Relaxed crystal structures

Ga8Ge (Fmmm), relaxed in r2SCAN:
{"group": "Fmmm", "cell": {"a": 2.788, "b": 15.005, "c": 15.614}, "sites": [["Ga", "8h", 0, 0.3342, 0], ["Ga", "8i", 0, 0, 0.1691], ["Ga", "16m", 0, 0.1666, 0.3289], ["Ge", "4a", 0, 0, 0]]}

Ga4ON3 (P-43m), relaxed in r2SCAN:
{"group": "P-43m", "cell": {"a": 4.561}, "sites": [["Ga", "4e", 0.2567, 0.2567, 0.2567], ["N", "3c", 0, 0.5, 0.5], ["O", "1a", 0, 0, 0]]}

Ga6N5 (P3m1), relaxed in r2SCAN:
{"group": "P3m1", "cell": {"a": 3.175, "c": 15.283}, "sites": [["Ga", "1a", 0, 0, 0], ["N", "1a", 0, 0, 0.1296], ["Ga", "1b", "1/3", "2/3", 0.1715], ["N", "1b", "1/3", "2/3", 0.2993], ["Ga", "1a", 0, 0, 0.3415], ["N", "1a", 0, 0, 0.4691], ["Ga", "1b", "1/3", "2/3", 0.5113], ["N", "1b", "1/3", "2/3", 0.639], ["Ga", "1a", 0, 0, 0.6812], ["N", "1a", 0, 0, 0.8091], ["Ga", "1b", "1/3", "2/3", 0.856]]}

Ga5N4 (P3m1), relaxed in r2SCAN:
{"group": "P3m1", "cell": {"a": 3.169, "c": 12.85}, "sites": [["Ga", "1a", 0, 0, 0], ["N", "1a", 0, 0, 0.1516], ["Ga", "1b", "1/3", "2/3", 0.2011], ["N", "1b", "1/3", "2/3", 0.3532], ["Ga", "1a", 0, 0, 0.4035], ["N", "1a", 0, 0, 0.5554], ["Ga", "1b", "1/3", "2/3", 0.6058], ["N", "1b", "1/3", "2/3", 0.7578], ["Ga", "1a", 0, 0, 0.8095]]}

Ga9ON7 (P3m1), relaxed in r2SCAN:
{"group": "P3m1", "cell": {"a": 3.19, "c": 23.461}, "sites": [["Ga", "1a", 0, 0, 0], ["N", "1a", 0, 0, 0.0846], ["Ga", "1b", "1/3", "2/3", 0.1091], ["N", "1b", "1/3", "2/3", 0.1947], ["Ga", "1a", 0, 0, 0.2194], ["N", "1a", 0, 0, 0.3052], ["Ga", "1b", "1/3", "2/3", 0.3295], ["O", "1b", "1/3", "2/3", 0.4147], ["Ga", "1a", 0, 0, 0.4508], ["N", "1a", 0, 0, 0.5345], ["Ga", "1b", "1/3", "2/3", 0.563], ["N", "1b", "1/3", "2/3", 0.6453], ["Ga", "1a", 0, 0, 0.6736], ["N", "1a", 0, 0, 0.756], ["Ga", "1b", "1/3", "2/3", 0.7843], ["N", "1b", "1/3", "2/3", 0.8669], ["Ga", "1a", 0, 0, 0.8957]]}

Ga10ON8 (P3m1), relaxed in r2SCAN:
{"group": "P3m1", "cell": {"a": 3.189, "c": 26.04}, "sites": [["Ga", "1a", 0, 0, 0], ["N", "1a", 0, 0, 0.0754], ["Ga", "1b", "1/3", "2/3", 0.0986], ["N", "1b", "1/3", "2/3", 0.1747], ["Ga", "1c", "2/3", "1/3", 0.1983], ["N", "1c", "2/3", "1/3", 0.2744], ["Ga", "1a", 0, 0, 0.2978], ["N", "1a", 0, 0, 0.3743], ["Ga", "1b", "1/3", "2/3", 0.3973], ["O", "1b", "1/3", "2/3", 0.4737], ["Ga", "1c", "2/3", "1/3", 0.5059], ["N", "1c", "2/3", "1/3", 0.5808], ["Ga", "1a", 0, 0, 0.6064], ["N", "1a", 0, 0, 0.6805], ["Ga", "1b", "1/3", "2/3", 0.7061], ["N", "1b", "1/3", "2/3", 0.7803], ["Ga", "1c", "2/3", "1/3", 0.8059], ["N", "1c", "2/3", "1/3", 0.8802], ["Ga", "1a", 0, 0, 0.9064]]}

Ga26O3N21 (Pm), relaxed in r2SCAN:
{"group": "Pm", "cell": {"a": 5.548, "b": 3.197, "c": 33.86, "beta": 90.02}, "sites": [["Ga", "1a", 0, 0, 0], ["Ga", "1b", 0.632, 0.5, -0.0003], ["N", "1a", 0.0683, 0, 0.0585], ["N", "1b", 0.5637, 0.5, 0.0583], ["Ga", "1a", 0.3986, 0, 0.0743], ["Ga", "1b", 0.9, 0.5, 0.075], ["N", "1a", 0.3988, 0, 0.1344], ["N", "1b", 0.8993, 0.5, 0.1343], ["Ga", "1a", 0.0654, 0, 0.1511], ["Ga", "1b", 0.5667, 0.5, 0.1507], ["N", "1a", 0.0647, 0, 0.2107], ["N", "1b", 0.5675, 0.5, 0.2106], ["Ga", "1a", 0.3983, 0, 0.2254], ["Ga", "1b", 0.8999, 0.5, 0.2284], ["O", "1a", 0.3967, 0, 0.2861], ["N", "1b", 0.8995, 0.5, 0.2873], ["Ga", "1a", 1.059, 0, 0.3069], ["Ga", "1b", 0.5702, 0.5, 0.3071], ["N", "1a", 0.0686, 0, 0.3645], ["N", "1b", 0.5701, 0.5, 0.365], ["Ga", "1a", 0.4004, 0, 0.3835], ["Ga", "1b", 0.9045, 0.5, 0.3842], ["N", "1a", 0.4005, 0, 0.4415], ["N", "1b", 0.9056, 0.5, 0.4423], ["Ga", "1a", 0.0699, 0, 0.462], ["Ga", "1b", 0.5706, 0.5, 0.4587], ["N", "1a", 0.0703, 0, 0.5202], ["O", "1b", 0.5728, 0.5, 0.5174], ["Ga", "1a", 0.4019, 0, 0.5406], ["Ga", "1b", 0.9073, 0.5, 0.5403], ["N", "1a", 0.3967, 0, 0.5991], ["N", "1b", 0.899, 0.5, 0.5982], ["Ga", "1a", 0.0634, 0, 0.6177], ["Ga", "1b", 0.5664, 0.5, 0.6171], ["N", "1a", 0.0626, 0, 0.6759], ["N", "1b", 0.5658, 0.5, 0.6756], ["Ga", "1a", 0.3964, 0, 0.6925], ["Ga", "1b", 0.8981, 0.5, 0.6949], ["O", "1a", 0.3956, 0, 0.7517], ["N", "1b", 0.8982, 0.5, 0.7524], ["Ga", "1a", 1.0541, 0, 0.7741], ["Ga", "1b", 0.5712, 0.5, 0.7738], ["N", "1a", 0.0637, 0, 0.83], ["N", "1b", 0.565, 0.5, 0.8295], ["Ga", "1a", 0.3968, 0, 0.8505], ["Ga", "1b", 0.8983, 0.5, 0.8519], ["N", "1a", 0.3984, 0, 0.9061], ["N", "1b", 0.8972, 0.5, 0.9079], ["Ga", "1a", 0.072, 0, 0.9291], ["Ga", "1b", 0.557, 0.5, 0.9288]]}

Ga5N4 (Pm), relaxed in r2SCAN:
{"group": "Pm", "cell": {"a": 5.51, "b": 3.169, "c": 12.844, "beta": 89.98}, "sites": [["Ga", "1a", 0.934, 0, 0], ["Ga", "1b", 0.5236, 0.5, -0.0006], ["N", "1a", -0.0216, 0, 0.1509], ["N", "1b", 0.4784, 0.5, 0.1503], ["Ga", "1a", 0.3109, 0, 0.1987], ["Ga", "1b", 0.812, 0.5, 0.2019], ["N", "1a", 0.3105, 0, 0.3517], ["N", "1b", 0.8109, 0.5, 0.3532], ["Ga", "1a", -0.0217, 0, 0.4031], ["Ga", "1b", 0.4773, 0.5, 0.4022], ["N", "1a", -0.0224, 0, 0.555], ["N", "1b", 0.4785, 0.5, 0.554], ["Ga", "1a", 0.3113, 0, 0.604], ["Ga", "1b", 0.8104, 0.5, 0.6057], ["N", "1a", 0.3112, 0, 0.7553], ["N", "1b", 0.8098, 0.5, 0.7584], ["Ga", "1a", -0.0184, 0, 0.8091], ["Ga", "1b", 0.4732, 0.5, 0.8086]]}

Ga6ON5 (P3m1), relaxed in r2SCAN:
{"group": "P3m1", "cell": {"a": 3.206, "c": 15.768}, "sites": [["Ga", "1a", 0, 0, 0], ["O", "1a", 0, 0, 0.1259], ["Ga", "1b", "1/3", "2/3", 0.1787], ["N", "1b", "1/3", "2/3", 0.3033], ["Ga", "1c", "2/3", "1/3", 0.3441], ["N", "1c", "2/3", "1/3", 0.4676], ["Ga", "1a", 0, 0, 0.5083], ["N", "1a", 0, 0, 0.6322], ["Ga", "1b", "1/3", "2/3", 0.6723], ["N", "1b", "1/3", "2/3", 0.7969], ["Ga", "1c", "2/3", "1/3", 0.8362], ["N", "1c", "2/3", "1/3", 0.9619]]}

Ga6ON5 (P3m1), relaxed in PBEsol:
{"group": "P3m1", "cell": {"a": 3.207, "c": 15.759}, "sites": [["Ga", "1a", 0, 0, 0], ["O", "1a", 0, 0, 0.1267], ["Ga", "1b", "1/3", "2/3", 0.1787], ["N", "1b", "1/3", "2/3", 0.303], ["Ga", "1c", "2/3", "1/3", 0.3439], ["N", "1c", "2/3", "1/3", 0.4674], ["Ga", "1a", 0, 0, 0.5081], ["N", "1a", 0, 0, 0.632], ["Ga", "1b", "1/3", "2/3", 0.6721], ["N", "1b", "1/3", "2/3", 0.7967], ["Ga", "1c", "2/3", "1/3", 0.8361], ["N", "1c", "2/3", "1/3", 0.9617]]}

Ga13O2N11 (I-4m2), relaxed in PBEsol:
{"group": "I-4m2", "cell": {"a": 3.204, "c": 59.118}, "sites": [["Ga", "2a", 0, 0, 0], ["N", "4f", 0, 0.5, 0.0193], ["Ga", "4e", 0, 0, 0.4617], ["O", "4f", 0, 0.5, 0.9409], ["Ga", "4e", 0, 0, 0.0796], ["N", "4f", 0, 0.5, 0.0983], ["Ga", "4e", 0, 0, 0.3823], ["N", "4f", 0, 0.5, 0.8636], ["Ga", "4e", 0, 0, 0.1556], ["N", "4f", 0, 0.5, 0.1743], ["Ga", "4e", 0, 0, 0.3067], ["N", "4f", 0, 0.5, 0.7878], ["Ga", "4e", 0, 0, 0.2311], ["N", "2c", 0, 0.5, 0.25]]}

Ga6ON5 (P3m1), relaxed in r2SCAN:
{"group": "P3m1", "cell": {"a": 3.168, "c": 32.153}, "sites": [["O", "1c", "2/3", "1/3", 0], ["Ga", "1a", 0, 0, 0.0247], ["Ga", "1a", 0, 0, 0.1018], ["N", "1b", "1/3", "2/3", 0.1236], ["Ga", "1b", "1/3", "2/3", 0.1837], ["N", "1a", 0, 0, 0.2045], ["Ga", "1a", 0, 0, 0.2646], ["N", "1b", "1/3", "2/3", 0.2854], ["Ga", "1b", "1/3", "2/3", 0.3455], ["N", "1a", 0, 0, 0.3663], ["Ga", "1a", 0, 0, 0.4265], ["N", "1b", "1/3", "2/3", 0.4473], ["Ga", "1b", "1/3", "2/3", 0.5074], ["N", "1a", 0, 0, 0.5282], ["Ga", "1a", 0, 0, 0.5883], ["N", "1b", "1/3", "2/3", 0.6091], ["Ga", "1b", "1/3", "2/3", 0.6692], ["N", "1a", 0, 0, 0.69], ["Ga", "1a", 0, 0, 0.7501], ["N", "1b", "1/3", "2/3", 0.7709], ["Ga", "1b", "1/3", "2/3", 0.8311], ["N", "1a", 0, 0, 0.8519], ["Ga", "1a", 0, 0, 0.9122], ["O", "1b", "1/3", "2/3", 0.9258]]}

Ga6ON5 (R3m), relaxed in r2SCAN:
{"group": "R3m", "cell": {"a": 3.185, "c": 94.515}, "sites": [["O", "3a", 0, 0, 0.3333], ["Ga", "3a", 0, 0, 0.0084], ["Ga", "3a", 0, 0, 0.0347], ["N", "3a", 0, 0, 0.7085], ["Ga", "3a", 0, 0, 0.7291], ["N", "3a", 0, 0, 0.0693], ["Ga", "3a", 0, 0, 0.0899], ["N", "3a", 0, 0, 0.7634], ["Ga", "3a", 0, 0, 0.784], ["N", "3a", 0, 0, 0.1241], ["Ga", "3a", 0, 0, 0.1447], ["N", "3a", 0, 0, 0.8182], ["Ga", "3a", 0, 0, 0.8388], ["N", "3a", 0, 0, 0.179], ["Ga", "3a", 0, 0, 0.1996], ["N", "3a", 0, 0, 0.8731], ["Ga", "3a", 0, 0, 0.8937], ["N", "3a", 0, 0, 0.2338], ["Ga", "3a", 0, 0, 0.2544], ["N", "3a", 0, 0, 0.9279], ["Ga", "3a", 0, 0, 0.9485], ["N", "3a", 0, 0, 0.2887], ["Ga", "3a", 0, 0, 0.3095], ["O", "3a", 0, 0, 0.9795]]}

Ga7N6 (P3m1), relaxed in r2SCAN:
{"group": "P3m1", "cell": {"a": 3.174, "c": 18.034}, "sites": [["Ga", "1a", 0, 0, 0], ["N", "1a", 0, 0, 0.108], ["Ga", "1b", "1/3", "2/3", 0.1431], ["N", "1b", "1/3", "2/3", 0.2516], ["Ga", "1a", 0, 0, 0.2873], ["N", "1a", 0, 0, 0.3956], ["Ga", "1b", "1/3", "2/3", 0.4312], ["N", "1b", "1/3", "2/3", 0.5395], ["Ga", "1a", 0, 0, 0.5752], ["N", "1a", 0, 0, 0.6834], ["Ga", "1b", "1/3", "2/3", 0.7192], ["N", "1b", "1/3", "2/3", 0.8275], ["Ga", "1a", 0, 0, 0.8643]]}

Ga7N6 (R3m), relaxed in r2SCAN:
{"group": "R3m", "cell": {"a": 3.191, "c": 105.751}, "sites": [["Ga", "3a", 0, 0, 0], ["N", "3a", 0, 0, 0.0184], ["Ga", "3a", 0, 0, 0.6911], ["N", "3a", 0, 0, 0.7095], ["Ga", "3a", 0, 0, 0.0489], ["N", "3a", 0, 0, 0.0674], ["Ga", "3a", 0, 0, 0.7401], ["N", "3a", 0, 0, 0.7585], ["Ga", "3a", 0, 0, 0.0979], ["N", "3a", 0, 0, 0.1164], ["Ga", "3a", 0, 0, 0.7891], ["N", "3a", 0, 0, 0.8075], ["Ga", "3a", 0, 0, 0.1469], ["N", "3a", 0, 0, 0.1654], ["Ga", "3a", 0, 0, 0.8381], ["N", "3a", 0, 0, 0.8565], ["Ga", "3a", 0, 0, 0.1959], ["N", "3a", 0, 0, 0.2143], ["Ga", "3a", 0, 0, 0.8871], ["N", "3a", 0, 0, 0.9055], ["Ga", "3a", 0, 0, 0.2449], ["N", "3a", 0, 0, 0.2633], ["Ga", "3a", 0, 0, 0.936], ["N", "3a", 0, 0, 0.9545], ["Ga", "3a", 0, 0, 0.2941], ["Ga", "3a", 0, 0, 0.3175]]}

Ga7N6 (R3m), relaxed in r2SCAN:
{"group": "R3m", "cell": {"a": 3.186, "c": 158.719}, "sites": [["Ga", "3a", 0, 0, 0], ["N", "3a", 0, 0, 0.0124], ["Ga", "3a", 0, 0, 0.3497], ["N", "3a", 0, 0, 0.362], ["Ga", "3a", 0, 0, 0.0327], ["N", "3a", 0, 0, 0.045], ["Ga", "3a", 0, 0, 0.3824], ["N", "3a", 0, 0, 0.3947], ["Ga", "3a", 0, 0, 0.0654], ["N", "3a", 0, 0, 0.0776], ["Ga", "3a", 0, 0, 0.415], ["N", "3a", 0, 0, 0.4273], ["Ga", "3a", 0, 0, 0.098], ["N", "3a", 0, 0, 0.1103], ["Ga", "3a", 0, 0, 0.4477], ["N", "3a", 0, 0, 0.46], ["Ga", "3a", 0, 0, 0.1307], ["N", "3a", 0, 0, 0.143], ["Ga", "3a", 0, 0, 0.4803], ["N", "3a", 0, 0, 0.4926], ["Ga", "3a", 0, 0, 0.1633], ["N", "3a", 0, 0, 0.1756], ["Ga", "3a", 0, 0, 0.513], ["N", "3a", 0, 0, 0.5253], ["Ga", "3a", 0, 0, 0.196], ["N", "3a", 0, 0, 0.2083], ["Ga", "3a", 0, 0, 0.5456], ["N", "3a", 0, 0, 0.5579], ["Ga", "3a", 0, 0, 0.2286], ["N", "3a", 0, 0, 0.2409], ["Ga", "3a", 0, 0, 0.5783], ["N", "3a", 0, 0, 0.5906], ["Ga", "3a", 0, 0, 0.2613], ["N", "3a", 0, 0, 0.2736], ["Ga", "3a", 0, 0, 0.611], ["N", "3a", 0, 0, 0.6232], ["Ga", "3a", 0, 0, 0.2941], ["Ga", "3a", 0, 0, 0.3098], ["Ga", "3a", 0, 0, 0.6549]]}
